Relaxed surfaces of SnGe (F-43m)

Miller indices refer to the conventional cell with roughly a = 6.2 Å. A slab's termination, or an adsorbate's site, needn't be the most stable one. Unless it was free, the lattice is the bulk crystal's, which may come from another functional.

A (110) slab (7 Ge and 7 Sn atoms), relaxed in r2SCAN+rVV10:
14
Lattice="4.3149 0 0 0 6.1022 0 0 0 27.2247" pbc="T T F"
Ge 2.157 1.699 6.774
Sn 0 0.374 7.611
Sn 2.157 2.907 9.211
Ge 0 4.46 9.288
Ge 2.157 1.445 11.43
Sn 0 6.006 11.46
Sn 2.157 2.941 13.612
Ge 0 4.469 13.612
Ge 2.157 1.445 15.795
Sn 0 6.006 15.765
Ge 0 4.46 17.937
Sn 2.157 2.907 18.014
Sn 0 0.374 19.614
Ge 2.157 1.699 20.451

A (211) slab (26 Ge and 26 Sn atoms), relaxed in r2SCAN+rVV10 with the first 20 atoms held:
52
Lattice="8.6298 0 0 0 10.5693 0 0 0 29.2273" pbc="T T F"
Ge 0 4.404 12.122
Ge 4.315 4.404 12.122
Sn 0 7.046 12.122
Sn 4.315 7.046 12.122
Ge 2.157 0.881 13.368
Ge 6.472 0.881 13.368
Sn 2.157 3.523 13.368
Sn 6.472 3.523 13.368
Sn 0 0 14.614
Sn 4.315 0 14.614
Ge 0 7.927 14.614
Ge 4.315 7.927 14.614
Ge 2.157 4.404 15.859
Ge 6.472 4.404 15.859
Sn 2.157 7.046 15.859
Sn 6.472 7.046 15.859
Ge 0 0.881 17.105
Ge 4.315 0.881 17.105
Sn 0 3.523 17.105
Sn 4.315 3.523 17.105
Sn 0.636 0.282 6.973
Sn 3.679 0.282 6.973
Ge 0.181 8.404 7.785
Ge 4.133 8.404 7.785
Ge 2.157 4.114 7.87
Sn 2.157 6.748 8.404
Sn 6.472 7.236 8.353
Ge 6.472 4.634 8.903
Ge 0.009 0.845 9.564
Ge 4.306 0.845 9.564
Sn 0.164 3.536 9.579
Sn 4.151 3.536 9.579
Sn 6.472 0.034 10.845
Ge 2.157 7.928 10.849
Sn 2.157 0.025 10.879
Ge 6.472 7.958 10.934
Ge 2.157 7.861 18.316
Sn 2.157 10.518 18.314
Sn 6.472 10.558 18.343
Ge 6.472 7.919 18.39
Ge 4.532 4.413 19.656
Ge 8.413 4.413 19.656
Sn 0.036 7.103 19.685
Sn 4.279 7.103 19.685
Sn 2.157 3.498 20.265
Ge 2.157 0.937 20.84
Ge 6.472 0.855 20.876
Sn 6.472 3.577 21.402
Sn 0.046 10.036 21.506
Sn 4.268 10.036 21.506
Ge 0.844 7.662 22.248
Ge 3.471 7.662 22.248

A (111) slab (4 Ge and 4 Sn atoms), relaxed in r2SCAN+rVV10 with the first 4 atoms held:
8
Lattice="4.3149 0 0 -2.1575 3.7368 0 0 0 25.7301" pbc="T T F"
Ge 0 0 10.663
Sn 0 2.491 11.544
Ge 0 2.491 14.186
Sn 2.157 1.246 15.067
Ge 2.157 1.246 7.107
Sn 0 0 7.965
Ge 2.157 1.246 17.755
Sn 0 0 18.617

A (210) slab (22 Ge and 22 Sn atoms), relaxed in r2SCAN+rVV10:
44
Lattice="6.1022 0 0 0 13.6449 0 0 0 29.2894" pbc="T T F"
Ge 5.309 2.813 7.252
Ge 4.586 11.574 8.015
Sn 5.816 0.374 8.295
Ge 1.127 4.336 8.377
Sn 1.924 6.946 8.464
Sn 3.286 2.829 9.123
Sn 6.084 9.416 9.105
Ge 1.831 0.678 9.83
Ge 4.35 7.416 9.751
Sn 3.258 12.135 10.378
Sn 6.06 5.495 10.586
Ge 1.532 10.193 11.162
Ge 4.641 3.389 11.32
Sn 0.149 1.327 11.872
Sn 3.079 8.206 11.937
Ge 4.631 12.951 12.524
Ge 1.551 6.166 12.618
Sn 0.066 10.943 13.244
Sn 3.077 4.095 13.318
Ge 4.635 8.887 13.942
Ge 1.592 2.024 13.996
Sn 3.17 0 14.645
Sn 0.015 6.822 14.645
Ge 4.635 4.758 15.348
Ge 1.592 11.62 15.294
Sn 0.066 2.702 16.046
Sn 3.077 9.55 15.972
Ge 1.551 7.479 16.671
Ge 4.631 0.693 16.765
Sn 3.079 5.439 17.352
Sn 0.149 12.317 17.418
Ge 4.641 10.256 17.97
Ge 1.532 3.452 18.127
Sn 6.06 8.15 18.704
Sn 3.258 1.51 18.911
Ge 4.35 6.229 19.538
Ge 1.831 12.967 19.46
Sn 6.084 4.229 20.184
Sn 3.286 10.816 20.167
Sn 1.924 6.699 20.825
Ge 1.127 9.309 20.912
Sn 5.816 13.271 20.995
Ge 4.586 2.071 21.274
Ge 5.309 10.832 22.038

A (311) slab (8 Ge and 8 Sn atoms), relaxed in r2SCAN+rVV10 with the first 6 atoms held:
16
Lattice="4.3149 0 0 -2.1575 7.1555 0 0 0 28.5391" pbc="T T F"
Sn 2.157 0.65 12.2
Ge 0 5.204 12.66
Sn 2.157 4.553 14.04
Ge 2.157 1.951 14.5
Sn 0 1.301 15.879
Ge 2.157 5.854 16.339
Sn -0.004 0.159 8.289
Ge 2.155 1.807 8.356
Ge 2.156 4.362 8.749
Sn -0.002 3.952 10.322
Ge 0 1.317 10.796
Sn 0 5.23 17.756
Ge 0 2.583 18.174
Sn 2.158 2.199 19.666
Ge 0.001 6.569 20.128
Sn 2.158 5.176 20.976

A (100) slab (10 Ge and 10 Sn atoms), relaxed in r2SCAN+rVV10 with the first 8 atoms held:
20
Lattice="4.3149 0 0 0 8.6298 0 0 0 28.0099" pbc="T T F"
Sn 0 0 11.717
Sn 0 4.315 11.717
Ge 0 2.157 13.242
Ge 0 6.472 13.242
Sn 2.157 2.157 14.768
Sn 2.157 6.472 14.768
Ge 2.157 0 16.293
Ge 2.157 4.315 16.293
Ge 0 2.795 6.969
Ge 0 5.094 7.812
Sn 2.157 2.251 8.526
Sn 2.157 6.41 8.605
Ge 2.157 0.041 10.093
Ge 2.157 4.252 10.26
Sn 0 4.415 17.789
Sn 0 8.569 17.87
Ge 0 2.159 19.412
Ge 0 6.448 19.49
Sn 2.157 3.388 20.316
Sn 2.157 6.188 21.152
